Relaxed structures from a DFT study of Ni substituting for Al at the coincidence interface of NiAl(110) with Ru(0001)

They can include metastable forms and reference structures, such as a clean host or a free molecule. Learned potentials proposed many of the starting structures, and made any amorphous part.

A periodic cell (Al55Ni57Ru60), relaxed in r2SCAN with the first 31 atoms held:
172
Lattice="0 8.0993 0 -11.4542 -4.0497 0 -1.27 0 22.9982" pbc="T T T"
Ru -9.828 -2.694 18.972
Ru -12.131 -1.323 18.952
Ru -7.493 -1.332 18.971
Ru -9.79 0.001 18.965
Ru -5.289 0.001 19.039
Ru -12.131 1.324 18.952
Ru -7.493 1.334 18.971
Ru -2.93 1.272 18.964
Ru -9.828 2.695 18.972
Ru -5.188 2.766 18.962
Ru -12.036 4.05 19.011
Ru -7.566 4.05 18.987
Ru -5.188 5.334 18.962
Ru -2.93 6.829 18.964
Ru -2.924 4.05 19.089
Al -11.429 -2.161 21.174
Al -8.602 -2.043 21.175
Ni -7.287 0.001 21.225
Ni -4.118 0.001 21.246
Ni -1.669 0.001 21.24
Al -5.777 1.871 21.181
Al -8.602 2.044 21.175
Al -11.429 2.162 21.174
Al -2.874 2.252 21.186
Ni -9.928 4.05 21.223
Ni -4.55 4.05 21.21
Ni -1.196 4.05 21.193
Al -2.874 5.849 21.186
Al -5.777 6.229 21.181
Ni -10.062 0.001 21.402
Ni -7.091 4.05 21.38
Ni -8.768 -2.047 0.24
Ni -5.888 -2.005 0.242
Al -4.443 0.001 0.221
Ni -8.767 2.049 0.24
Ni -5.888 2.007 0.242
Ni -3.029 2.036 0.209
Ni -0.173 2.037 0.207
Al -10.22 4.05 0.204
Al -1.601 4.05 0.222
Ni -3.028 6.067 0.21
Ni -0.175 6.065 0.208
Al -10.204 0.002 0.304
Al -7.328 0 0.284
Al -1.606 0.002 0.305
Al -7.315 4.051 0.266
Al -4.45 4.051 0.316
Al -10.198 -2.027 2.275
Al -7.324 -2.024 2.28
Ni -8.763 0.002 2.302
Ni -5.879 0.002 2.269
Ni -3.034 0.002 2.287
Ni -0.163 0.001 2.278
Al -10.198 2.03 2.275
Al -7.324 2.027 2.28
Al -4.451 2.023 2.28
Al -1.598 2.028 2.271
Ni -8.767 4.051 2.253
Ni -5.888 4.052 2.302
Ni -3.015 4.051 2.286
Ni -0.18 4.052 2.283
Al -4.45 6.079 2.28
Al -1.599 6.074 2.271
Ni -11.627 -2.029 4.315
Ni -8.756 -2.019 4.303
Al -10.201 -0.001 4.318
Al -7.313 0 4.314
Al -4.461 -0.001 4.311
Al -1.594 -0.001 4.31
Ni -11.626 2.027 4.315
Ni -8.756 2.018 4.302
Ni -5.885 2.031 4.309
Ni -3.016 2.02 4.319
Al -10.183 4.05 4.298
Al -7.328 4.049 4.308
Al -4.44 4.05 4.321
Al -1.594 4.049 4.306
Ni -5.886 6.068 4.308
Ni -3.015 6.078 4.321
Al -10.187 -2.029 6.332
Al -7.32 -2.024 6.331
Ni -11.64 -0.002 6.333
Ni -8.76 -0.002 6.337
Ni -3.02 -0.002 6.328
Al -10.186 2.027 6.332
Al -7.32 2.022 6.332
Al -4.448 2.019 6.337
Ni -11.611 4.048 6.319
Ni -8.762 4.048 6.332
Ni -5.873 4.048 6.337
Ni -2.995 4.048 6.343
Al -4.449 6.078 6.336
Ni -5.882 -0.001 6.358
Al -1.588 2.053 6.38
Al -1.588 6.043 6.382
Al -10.259 0 8.304
Al -1.577 -0.001 8.299
Al -4.372 4.047 8.325
Al -7.326 4.05 8.312
Ni -11.598 -2.044 8.382
Ni -8.76 -2.033 8.37
Al -7.331 0 8.354
Al -4.421 0.002 8.4
Ni -11.594 2.048 8.384
Ni -8.762 2.034 8.37
Ni -5.875 2.009 8.363
Ni -3.023 2.011 8.378
Al -10.195 4.052 8.384
Ni -5.873 6.091 8.363
Ni -3.029 6.087 8.378
Ni -1.577 4.052 8.461
Ni -8.842 0.002 10.241
Ni -5.876 4.051 10.177
Ni -2.797 0.005 10.345
Al -1.593 5.779 10.349
Al -10.145 -2.21 10.42
Al -7.296 -1.973 10.424
Ni -11.306 0.006 10.432
Ni -5.952 0.002 10.374
Al -4.479 1.91 10.432
Al -7.298 1.977 10.425
Al -10.143 2.218 10.421
Al -1.59 2.33 10.351
Ni -11.822 4.055 10.37
Ni -8.582 4.053 10.387
Al -4.479 6.194 10.434
Ni -3.292 4.053 10.453
Ru -10.497 4.055 12.54
Ru -1.412 4.057 12.503
Ru -10.572 -1.269 12.646
Ru -5.955 -1.347 12.629
Ru -8.194 0.006 12.604
Ru -3.734 0.007 12.615
Ru -10.572 1.281 12.647
Ru -1.382 1.292 12.601
Ru -5.955 1.357 12.629
Ru -8.283 2.734 12.636
Ru -3.644 2.717 12.649
Ru -5.962 4.058 12.631
Ru -8.284 5.376 12.635
Ru -1.381 6.819 12.598
Ru -3.645 5.392 12.653
Ru -9.807 -2.691 14.738
Ru -12.101 -1.349 14.71
Ru -7.507 -1.347 14.741
Ru -9.771 0.005 14.731
Ru -2.922 1.345 14.716
Ru -12.101 1.358 14.71
Ru -7.506 1.356 14.743
Ru -9.808 2.7 14.738
Ru -5.21 2.715 14.729
Ru -7.506 4.056 14.718
Ru -5.21 5.395 14.732
Ru -2.921 6.763 14.714
Ru -5.235 0.005 14.753
Ru -12.072 4.053 14.753
Ru -2.927 4.052 14.777
Ru -3.706 0.002 16.833
Ru -10.543 4.051 16.84
Ru -1.393 4.053 16.812
Ru -5.966 -1.356 16.863
Ru -10.562 -1.338 16.872
Ru -8.256 0 16.878
Ru -10.562 1.34 16.874
Ru -1.387 1.344 16.879
Ru -5.965 1.36 16.863
Ru -8.269 2.704 16.864
Ru -3.671 2.698 16.878
Ru -5.994 4.051 16.885
Ru -8.269 5.398 16.866
Ru -3.67 5.405 16.877
Ru -1.388 6.759 16.878

A periodic cell (Al55Ni57Ru60), relaxed in r2SCAN with the first 31 atoms held:
172
Lattice="0 8.0993 0 -11.4542 -4.0497 0 -1.27 0 22.9982" pbc="T T T"
Ru -9.828 -2.694 18.972
Ru -12.131 -1.323 18.952
Ru -7.493 -1.332 18.971
Ru -9.79 0.001 18.965
Ru -5.289 0.001 19.039
Ru -12.131 1.324 18.952
Ru -7.493 1.334 18.971
Ru -2.93 1.272 18.964
Ru -9.828 2.695 18.972
Ru -5.188 2.766 18.962
Ru -12.036 4.05 19.011
Ru -7.566 4.05 18.987
Ru -5.188 5.334 18.962
Ru -2.93 6.829 18.964
Ru -2.924 4.05 19.089
Al -11.429 -2.161 21.174
Al -8.602 -2.043 21.175
Ni -7.287 0.001 21.225
Ni -4.118 0.001 21.246
Ni -1.669 0.001 21.24
Al -5.777 1.871 21.181
Al -8.602 2.044 21.175
Al -11.429 2.162 21.174
Al -2.874 2.252 21.186
Ni -9.928 4.05 21.223
Ni -4.55 4.05 21.21
Ni -1.196 4.05 21.193
Al -2.874 5.849 21.186
Al -5.777 6.229 21.181
Ni -10.062 0.001 21.402
Ni -7.091 4.05 21.38
Ni -8.779 -2.047 0.238
Ni -5.9 -2.005 0.242
Al -4.455 0.001 0.223
Ni -8.777 2.049 0.237
Ni -5.9 2.008 0.242
Ni -3.041 2.037 0.211
Ni -0.186 2.037 0.208
Al -10.231 4.05 0.203
Al -1.613 4.05 0.222
Ni -3.039 6.066 0.212
Ni -0.187 6.065 0.207
Al -10.216 0.002 0.303
Al -7.339 0.001 0.283
Al -1.619 0.002 0.305
Al -7.327 4.052 0.264
Al -4.462 4.052 0.318
Ni -8.788 4.052 2.25
Al -10.217 -2.027 2.272
Al -7.351 -2.023 2.282
Ni -8.783 0.002 2.295
Ni -5.903 0.002 2.27
Ni -3.055 0.002 2.293
Ni -0.185 0.002 2.275
Al -10.217 2.031 2.272
Al -7.351 2.027 2.283
Al -4.478 2.023 2.279
Al -1.617 2.028 2.273
Ni -5.919 4.052 2.301
Ni -3.037 4.051 2.29
Ni -0.2 4.052 2.284
Al -4.477 6.079 2.278
Al -1.618 6.075 2.273
Ni -11.642 -2.024 4.315
Ni -8.797 -2.018 4.314
Al -10.223 0 4.312
Al -7.347 0.001 4.309
Al -4.494 0 4.317
Al -1.617 0.001 4.314
Ni -11.642 2.024 4.314
Ni -8.798 2.018 4.314
Ni -5.925 2.032 4.309
Ni -3.057 2.022 4.308
Al -7.376 4.05 4.314
Al -1.626 4.05 4.308
Al -10.215 4.05 4.294
Al -4.487 4.05 4.315
Ni -5.925 6.068 4.308
Ni -3.056 6.078 4.308
Al -7.368 -2.021 6.332
Ni -11.66 0 6.322
Ni -8.8 -0.001 6.324
Ni -3.055 -0.001 6.342
Al -7.368 2.02 6.332
Al -4.494 2.021 6.336
Al -1.63 2.027 6.335
Ni -11.632 4.049 6.325
Ni -8.825 4.049 6.339
Ni -5.943 4.049 6.334
Ni -3.054 4.049 6.336
Al -4.494 6.078 6.336
Al -1.63 6.071 6.336
Al -10.231 -2.056 6.379
Ni -5.93 -0.001 6.359
Al -10.231 2.055 6.378
Al -10.239 0 8.295
Al -1.555 0 8.306
Al -4.497 4.05 8.316
Al -7.446 4.052 8.316
Ni -11.684 -1.995 8.387
Ni -8.796 -2.015 8.37
Al -7.396 0.001 8.382
Al -4.483 0.002 8.372
Ni -11.681 1.995 8.389
Ni -8.797 2.02 8.37
Ni -5.945 2.01 8.36
Ni -3.056 2.035 8.38
Al -1.631 4.052 8.39
Ni -5.943 6.092 8.36
Ni -3.058 6.067 8.38
Ni -10.255 4.052 8.454
Ni -5.963 4.052 10.175
Al -10.228 -2.302 10.35
Ni -8.972 0.003 10.31
Ni -2.952 0.004 10.272
Al -7.353 -1.926 10.431
Ni -11.423 0.005 10.373
Ni -5.926 0.003 10.373
Al -7.355 1.932 10.431
Al -4.544 1.963 10.422
Al -1.668 2.241 10.424
Al -10.227 2.31 10.351
Ni -11.967 4.054 10.439
Ni -8.57 4.054 10.429
Ni -3.284 4.052 10.406
Al -1.672 5.865 10.422
Al -4.543 6.141 10.423
Ru -10.479 4.054 12.511
Ru -1.398 4.056 12.526
Ru -10.546 -1.271 12.596
Ru -5.938 -1.346 12.63
Ru -8.163 0.005 12.612
Ru -3.709 0.007 12.616
Ru -10.547 1.281 12.598
Ru -5.938 1.355 12.63
Ru -8.262 2.738 12.642
Ru -3.618 2.711 12.641
Ru -5.938 4.057 12.627
Ru -8.262 5.371 12.642
Ru -3.619 5.396 12.643
Ru -1.351 6.814 12.649
Ru -1.352 1.294 12.651
Ru -9.795 -2.688 14.727
Ru -12.075 -1.345 14.704
Ru -7.493 -1.348 14.745
Ru -9.76 0.005 14.713
Ru -2.912 1.346 14.724
Ru -12.075 1.353 14.704
Ru -7.492 1.357 14.748
Ru -9.796 2.696 14.727
Ru -5.195 2.715 14.729
Ru -7.489 4.055 14.718
Ru -5.195 5.393 14.732
Ru -2.912 6.762 14.722
Ru -5.218 0.005 14.75
Ru -12.056 4.052 14.784
Ru -2.915 4.052 14.77
Ru -3.7 0.001 16.838
Ru -10.528 4.051 16.839
Ru -1.384 4.052 16.809
Ru -5.958 -1.356 16.862
Ru -10.552 -1.337 16.871
Ru -8.252 0 16.875
Ru -10.552 1.339 16.873
Ru -1.38 1.346 16.881
Ru -5.956 1.359 16.863
Ru -8.263 2.704 16.863
Ru -3.663 2.699 16.877
Ru -5.987 4.05 16.885
Ru -8.262 5.398 16.866
Ru -3.663 5.404 16.878
Ru -1.381 6.755 16.881

A periodic cell (Al55Ni57Ru60), relaxed in r2SCAN with the first 31 atoms held:
172
Lattice="0 8.0993 0 -11.4542 -4.0497 0 -1.27 0 22.9982" pbc="T T T"
Ru -9.828 -2.694 18.972
Ru -12.131 -1.323 18.952
Ru -7.493 -1.332 18.971
Ru -9.79 0.001 18.965
Ru -5.289 0.001 19.039
Ru -12.131 1.324 18.952
Ru -7.493 1.334 18.971
Ru -2.93 1.272 18.964
Ru -9.828 2.695 18.972
Ru -5.188 2.766 18.962
Ru -12.036 4.05 19.011
Ru -7.566 4.05 18.987
Ru -5.188 5.334 18.962
Ru -2.93 6.829 18.964
Ru -2.924 4.05 19.089
Al -11.429 -2.161 21.174
Al -8.602 -2.043 21.175
Ni -7.287 0.001 21.225
Ni -4.118 0.001 21.246
Ni -1.669 0.001 21.24
Al -5.777 1.871 21.181
Al -8.602 2.044 21.175
Al -11.429 2.162 21.174
Al -2.874 2.252 21.186
Ni -9.928 4.05 21.223
Ni -4.55 4.05 21.21
Ni -1.196 4.05 21.193
Al -2.874 5.849 21.186
Al -5.777 6.229 21.181
Ni -10.062 0.001 21.402
Ni -7.091 4.05 21.38
Ni -8.763 -2.046 0.239
Ni -5.885 -2.005 0.239
Al -4.44 0.001 0.221
Ni -8.761 2.049 0.239
Ni -5.885 2.008 0.24
Ni -3.025 2.035 0.209
Ni -0.17 2.037 0.21
Al -10.216 4.05 0.206
Al -1.597 4.05 0.221
Ni -3.023 6.067 0.209
Ni -0.171 6.065 0.209
Al -10.199 0.002 0.305
Al -7.323 0 0.282
Al -1.602 0.002 0.306
Al -7.313 4.051 0.265
Al -4.446 4.051 0.315
Al -10.187 -2.028 2.272
Al -7.312 -2.024 2.282
Ni -8.746 0.002 2.299
Ni -5.873 0.001 2.268
Ni -3.028 0.001 2.285
Ni -0.157 0.001 2.285
Al -10.186 2.03 2.272
Al -7.312 2.026 2.283
Al -4.448 2.022 2.278
Al -1.594 2.026 2.272
Ni -3.009 4.05 2.286
Ni -8.758 4.051 2.256
Ni -5.883 4.051 2.293
Ni -0.173 4.051 2.283
Al -4.447 6.079 2.277
Al -1.595 6.075 2.272
Ni -11.61 -2.028 4.301
Ni -8.74 -2.019 4.304
Al -10.178 -0.001 4.308
Al -7.287 0 4.32
Al -4.452 -0.001 4.31
Al -1.592 -0.001 4.314
Ni -11.609 2.026 4.301
Ni -8.741 2.017 4.303
Ni -5.867 2.03 4.321
Ni -3.021 2.023 4.317
Al -10.172 4.049 4.304
Al -7.318 4.048 4.304
Al -4.439 4.049 4.311
Al -1.586 4.049 4.305
Ni -5.867 6.066 4.319
Ni -3.022 6.074 4.318
Al -10.174 -2.03 6.332
Al -7.302 -2.028 6.331
Ni -11.614 -0.002 6.322
Ni -8.727 -0.003 6.326
Ni -3.021 -0.003 6.332
Al -10.174 2.026 6.331
Al -7.303 2.024 6.33
Al -1.576 2.025 6.337
Ni -11.604 4.047 6.335
Ni -8.75 4.048 6.338
Ni -5.859 4.047 6.318
Ni -3.003 4.047 6.325
Al -1.576 6.07 6.337
Ni -5.846 -0.002 6.38
Al -4.429 1.99 6.38
Al -4.43 6.104 6.378
Al -10.173 -0.002 8.29
Al -1.627 -0.002 8.308
Al -7.295 4.049 8.325
Al -4.424 4.047 8.309
Ni -11.605 -2.026 8.39
Ni -8.733 -2.04 8.362
Al -7.273 -0.003 8.352
Ni -11.601 2.024 8.391
Ni -8.734 2.037 8.362
Ni -5.872 2.012 8.358
Ni -2.979 2.059 8.392
Al -10.178 4.05 8.378
Al -1.569 4.051 8.384
Ni -2.984 6.04 8.391
Ni -5.868 6.083 8.358
Ni -4.382 0.001 8.471
Ni -8.813 -0.002 10.238
Ni -5.831 4.045 10.213
Ni -11.743 4.052 10.342
Al -10.117 -2.186 10.409
Al -7.279 -2.004 10.421
Ni -11.324 0.003 10.391
Ni -6.016 0.001 10.395
Ni -2.701 0.002 10.412
Al -4.438 1.815 10.375
Al -7.284 2.001 10.423
Al -10.116 2.189 10.409
Al -1.567 2.266 10.418
Ni -8.596 4.051 10.384
Ni -3.252 4.052 10.406
Al -1.568 5.839 10.416
Al -4.438 6.287 10.377
Ru -10.499 4.054 12.55
Ru -1.416 4.056 12.515
Ru -5.958 -1.355 12.624
Ru -10.583 -1.272 12.64
Ru -8.192 0.007 12.599
Ru -3.743 0.008 12.613
Ru -10.584 1.283 12.641
Ru -1.386 1.28 12.635
Ru -5.957 1.365 12.624
Ru -8.29 2.734 12.637
Ru -3.657 2.714 12.616
Ru -5.976 4.058 12.649
Ru -8.291 5.377 12.636
Ru -3.658 5.394 12.62
Ru -1.385 6.828 12.633
Ru -9.811 -2.689 14.739
Ru -12.104 -1.346 14.717
Ru -7.51 -1.346 14.737
Ru -9.775 0.005 14.722
Ru -2.933 1.349 14.717
Ru -12.104 1.354 14.717
Ru -7.508 1.356 14.74
Ru -9.813 2.696 14.739
Ru -5.212 2.715 14.726
Ru -7.516 4.056 14.724
Ru -5.213 5.395 14.729
Ru -2.933 6.76 14.715
Ru -5.241 0.005 14.752
Ru -12.071 4.053 14.771
Ru -2.933 4.052 14.764
Ru -3.71 0.002 16.832
Ru -10.542 4.051 16.844
Ru -1.4 4.053 16.814
Ru -5.969 -1.356 16.861
Ru -10.563 -1.337 16.872
Ru -8.26 0 16.876
Ru -10.564 1.339 16.874
Ru -1.391 1.345 16.881
Ru -5.967 1.359 16.862
Ru -8.271 2.702 16.864
Ru -3.674 2.699 16.874
Ru -5.997 4.05 16.886
Ru -8.271 5.4 16.866
Ru -3.673 5.404 16.874
Ru -1.392 6.757 16.88

A periodic cell (Al55Ni57Ru60), relaxed in r2SCAN with the first 31 atoms held:
172
Lattice="0 8.0993 0 -11.4542 -4.0497 0 -1.27 0 22.9982" pbc="T T T"
Ru -9.828 -2.694 18.972
Ru -12.131 -1.323 18.952
Ru -7.493 -1.332 18.971
Ru -9.79 0.001 18.965
Ru -5.289 0.001 19.039
Ru -12.131 1.324 18.952
Ru -7.493 1.334 18.971
Ru -2.93 1.272 18.964
Ru -9.828 2.695 18.972
Ru -5.188 2.766 18.962
Ru -12.036 4.05 19.011
Ru -7.566 4.05 18.987
Ru -5.188 5.334 18.962
Ru -2.93 6.829 18.964
Ru -2.924 4.05 19.089
Al -11.429 -2.161 21.174
Al -8.602 -2.043 21.175
Ni -7.287 0.001 21.225
Ni -4.118 0.001 21.246
Ni -1.669 0.001 21.24
Al -5.777 1.871 21.181
Al -8.602 2.044 21.175
Al -11.429 2.162 21.174
Al -2.874 2.252 21.186
Ni -9.928 4.05 21.223
Ni -4.55 4.05 21.21
Ni -1.196 4.05 21.193
Al -2.874 5.849 21.186
Al -5.777 6.229 21.181
Ni -10.062 0.001 21.402
Ni -7.091 4.05 21.38
Ni -8.78 -2.046 0.237
Ni -5.9 -2.005 0.239
Al -4.457 0.001 0.221
Ni -8.779 2.049 0.238
Ni -5.901 2.008 0.24
Ni -3.043 2.037 0.211
Ni -0.187 2.037 0.21
Al -10.232 4.05 0.203
Al -1.614 4.05 0.224
Ni -3.041 6.067 0.212
Ni -0.189 6.067 0.21
Al -10.218 0.003 0.304
Al -7.339 0.001 0.283
Al -1.622 0.003 0.306
Al -7.329 4.052 0.263
Al -4.463 4.052 0.318
Al -10.216 -2.026 2.273
Al -7.349 -2.022 2.279
Ni -8.784 0.003 2.293
Ni -5.904 0.002 2.269
Ni -3.066 0.003 2.291
Ni -0.187 0.003 2.276
Al -10.216 2.031 2.273
Al -7.349 2.027 2.28
Al -4.485 2.024 2.282
Al -1.624 2.028 2.27
Ni -8.79 4.053 2.251
Ni -5.919 4.052 2.293
Ni -3.041 4.052 2.293
Ni -0.202 4.053 2.292
Al -4.484 6.08 2.282
Al -1.625 6.076 2.27
Ni -11.652 -2.023 4.301
Ni -8.784 -2.019 4.312
Al -10.218 0.002 4.317
Al -7.349 0.002 4.308
Al -4.513 0.001 4.323
Al -1.631 0.002 4.305
Ni -11.653 2.026 4.301
Ni -8.784 2.022 4.313
Ni -5.936 2.033 4.321
Ni -3.065 2.023 4.309
Al -10.217 4.051 4.294
Al -7.37 4.051 4.305
Al -4.491 4.051 4.312
Al -1.63 4.051 4.315
Ni -5.937 6.069 4.321
Ni -3.064 6.079 4.309
Al -10.233 -2.028 6.336
Ni -11.661 0.001 6.339
Ni -8.789 0.001 6.327
Ni -3.08 0 6.33
Al -10.233 2.03 6.334
Al -4.502 2.026 6.336
Al -1.634 2.028 6.337
Ni -11.65 4.05 6.318
Ni -8.807 4.05 6.322
Ni -5.95 4.05 6.318
Ni -3.057 4.05 6.343
Al -4.502 6.075 6.335
Al -1.635 6.073 6.336
Al -7.378 -1.99 6.375
Ni -5.951 0 6.378
Al -7.378 1.992 6.375
Al -10.188 0 8.3
Al -1.637 0.001 8.293
Al -7.389 4.052 8.302
Al -4.518 4.051 8.325
Ni -8.827 -2.055 8.388
Ni -11.667 -2.016 8.394
Ni -7.421 0.002 8.439
Al -4.526 0.004 8.371
Ni -11.665 2.019 8.394
Ni -5.94 2.013 8.357
Ni -3.073 2.043 8.377
Ni -8.829 2.057 8.387
Al -10.249 4.052 8.381
Al -1.635 4.053 8.39
Ni -5.938 6.093 8.357
Ni -3.075 6.061 8.377
Ni -5.992 4.053 10.203
Ni -2.964 0.005 10.277
Al -10.231 -2.243 10.415
Al -7.374 -1.854 10.38
Ni -11.47 0.005 10.36
Ni -9.033 0.004 10.358
Ni -5.859 0.004 10.388
Al -7.375 1.861 10.38
Al -4.548 1.986 10.421
Al -1.68 2.224 10.416
Al -10.231 2.251 10.416
Ni -11.937 4.054 10.39
Ni -8.599 4.053 10.387
Ni -3.272 4.053 10.403
Al -1.682 5.884 10.414
Al -4.547 6.121 10.423
Ru -10.482 4.054 12.521
Ru -1.398 4.056 12.536
Ru -5.937 -1.352 12.624
Ru -10.545 -1.264 12.626
Ru -8.158 0.004 12.616
Ru -3.711 0.006 12.613
Ru -10.545 1.273 12.626
Ru -1.345 1.294 12.648
Ru -5.937 1.359 12.626
Ru -8.255 2.738 12.614
Ru -3.613 2.712 12.642
Ru -5.926 4.056 12.64
Ru -8.256 5.37 12.614
Ru -3.615 5.395 12.645
Ru -1.344 6.813 12.645
Ru -9.788 -2.69 14.724
Ru -7.491 -1.352 14.74
Ru -12.079 -1.346 14.713
Ru -9.753 0.004 14.731
Ru -5.218 0.004 14.747
Ru -2.908 1.343 14.722
Ru -12.078 1.354 14.713
Ru -7.49 1.359 14.742
Ru -9.789 2.698 14.723
Ru -5.192 2.713 14.731
Ru -7.489 4.055 14.707
Ru -5.192 5.395 14.734
Ru -2.909 6.764 14.72
Ru -12.052 4.052 14.782
Ru -2.914 4.052 14.774
Ru -3.7 0.001 16.837
Ru -10.526 4.051 16.84
Ru -1.385 4.053 16.814
Ru -5.958 -1.355 16.862
Ru -10.551 -1.339 16.871
Ru -8.248 -0.001 16.877
Ru -10.551 1.34 16.873
Ru -1.38 1.345 16.882
Ru -5.956 1.358 16.863
Ru -8.26 2.704 16.862
Ru -3.662 2.698 16.877
Ru -5.987 4.049 16.884
Ru -8.26 5.396 16.864
Ru -3.662 5.404 16.878
Ru -1.38 6.757 16.881

A periodic cell (Al55Ni57Ru60), relaxed in r2SCAN with the first 31 atoms held:
172
Lattice="0 8.0993 0 -11.4542 -4.0497 0 -1.27 0 22.9982" pbc="T T T"
Ru -9.828 -2.694 18.972
Ru -12.131 -1.323 18.952
Ru -7.493 -1.332 18.971
Ru -9.79 0.001 18.965
Ru -5.289 0.001 19.039
Ru -12.131 1.324 18.952
Ru -7.493 1.334 18.971
Ru -2.93 1.272 18.964
Ru -9.828 2.695 18.972
Ru -5.188 2.766 18.962
Ru -12.036 4.05 19.011
Ru -7.566 4.05 18.987
Ru -5.188 5.334 18.962
Ru -2.93 6.829 18.964
Ru -2.924 4.05 19.089
Al -11.429 -2.161 21.174
Al -8.602 -2.043 21.175
Ni -7.287 0.001 21.225
Ni -4.118 0.001 21.246
Ni -1.669 0.001 21.24
Al -5.777 1.871 21.181
Al -8.602 2.044 21.175
Al -11.429 2.162 21.174
Al -2.874 2.252 21.186
Ni -9.928 4.05 21.223
Ni -4.55 4.05 21.21
Ni -1.196 4.05 21.193
Al -2.874 5.849 21.186
Al -5.777 6.229 21.181
Ni -10.062 0.001 21.402
Ni -7.091 4.05 21.38
Ni -8.774 -2.046 0.239
Ni -5.893 -2.005 0.241
Al -4.451 0.001 0.218
Ni -8.772 2.048 0.239
Ni -5.893 2.009 0.241
Ni -3.035 2.035 0.209
Ni -0.179 2.037 0.207
Al -10.224 4.05 0.201
Al -1.607 4.05 0.224
Ni -3.033 6.068 0.209
Ni -0.181 6.066 0.207
Al -10.212 0.003 0.305
Al -7.333 0.001 0.282
Al -1.613 0.002 0.302
Al -7.322 4.052 0.264
Al -4.453 4.052 0.318
Al -10.209 -2.025 2.273
Al -7.335 -2.023 2.277
Ni -8.77 0.002 2.296
Ni -5.89 0.002 2.271
Ni -3.048 0.003 2.274
Ni -0.171 0.002 2.265
Al -10.209 2.029 2.273
Al -7.335 2.027 2.278
Al -4.463 2.025 2.279
Al -1.609 2.028 2.27
Ni -8.779 4.052 2.254
Ni -5.903 4.052 2.295
Ni -3.025 4.051 2.297
Ni -0.192 4.052 2.292
Al -4.462 6.078 2.279
Al -1.61 6.075 2.27
Ni -11.642 -2.024 4.314
Ni -8.771 -2.017 4.302
Al -10.211 0.001 4.313
Al -7.326 0.001 4.311
Al -4.48 0.001 4.304
Al -1.61 0 4.289
Ni -11.641 2.024 4.314
Ni -8.771 2.019 4.301
Ni -5.906 2.033 4.308
Ni -3.033 2.025 4.319
Al -10.197 4.051 4.29
Al -7.35 4.051 4.305
Al -4.463 4.05 4.314
Al -1.611 4.05 4.317
Ni -5.906 6.068 4.307
Ni -3.033 6.076 4.32
Al -10.21 -2.019 6.337
Al -7.343 -2.023 6.335
Ni -11.671 0 6.338
Ni -8.766 -0.001 6.324
Ni -3.075 0 6.282
Al -10.21 2.02 6.336
Al -7.344 2.023 6.335
Al -4.469 2.029 6.338
Ni -11.596 4.05 6.274
Ni -5.911 4.049 6.319
Ni -3.007 4.049 6.345
Ni -8.796 4.05 6.339
Al -4.469 6.07 6.338
Ni -5.897 0 6.367
Al -1.609 1.971 6.387
Al -1.609 6.128 6.388
Ni -1.605 -0.001 8.245
Al -10.222 0 8.297
Al -4.463 4.049 8.317
Al -7.354 4.051 8.31
Ni -11.647 -2.009 8.413
Ni -8.793 -2.048 8.379
Al -7.365 0.001 8.368
Al -4.39 0.002 8.373
Ni -11.643 2.013 8.412
Ni -5.9 1.995 8.364
Ni -3.03 2.05 8.404
Ni -8.795 2.051 8.378
Al -10.288 4.052 8.373
Al -1.606 4.053 8.405
Ni -5.898 6.107 8.365
Ni -3.034 6.051 8.405
Ni -5.917 4.051 10.188
Ni -8.906 0.003 10.279
Ni -2.86 0.005 10.279
Ni -11.873 4.056 10.348
Al -10.185 -2.217 10.416
Al -7.322 -1.953 10.422
Ni -11.396 0.005 10.392
Ni -5.931 0.003 10.356
Al -4.504 1.936 10.427
Al -7.324 1.958 10.423
Al -10.184 2.226 10.417
Al -1.634 2.228 10.413
Ni -8.607 4.054 10.379
Ni -3.254 4.053 10.411
Al -1.635 5.882 10.41
Al -4.504 6.169 10.429
Ru -10.493 4.054 12.516
Ru -1.404 4.057 12.53
Ru -10.564 -1.267 12.637
Ru -5.944 -1.346 12.623
Ru -8.177 0.006 12.608
Ru -3.716 0.007 12.589
Ru -10.564 1.278 12.637
Ru -1.36 1.289 12.647
Ru -5.944 1.356 12.624
Ru -8.275 2.739 12.631
Ru -3.628 2.717 12.64
Ru -5.949 4.057 12.637
Ru -8.276 5.371 12.631
Ru -3.63 5.392 12.644
Ru -1.36 6.819 12.645
Ru -9.799 -2.691 14.733
Ru -12.089 -1.348 14.716
Ru -7.499 -1.349 14.739
Ru -9.762 0.005 14.729
Ru -5.227 0.005 14.749
Ru -2.919 1.344 14.717
Ru -12.089 1.356 14.715
Ru -7.498 1.358 14.741
Ru -9.8 2.699 14.733
Ru -5.201 2.713 14.727
Ru -7.499 4.056 14.715
Ru -5.202 5.396 14.73
Ru -2.918 6.765 14.715
Ru -12.061 4.052 14.781
Ru -2.921 4.052 14.774
Ru -3.705 0.001 16.834
Ru -10.533 4.051 16.843
Ru -1.391 4.053 16.814
Ru -5.963 -1.355 16.861
Ru -10.557 -1.338 16.873
Ru -8.253 0 16.877
Ru -10.557 1.34 16.875
Ru -1.386 1.344 16.883
Ru -5.961 1.358 16.862
Ru -8.265 2.704 16.863
Ru -3.668 2.698 16.877
Ru -5.991 4.05 16.885
Ru -8.265 5.398 16.865
Ru -3.667 5.405 16.877
Ru -1.386 6.757 16.881
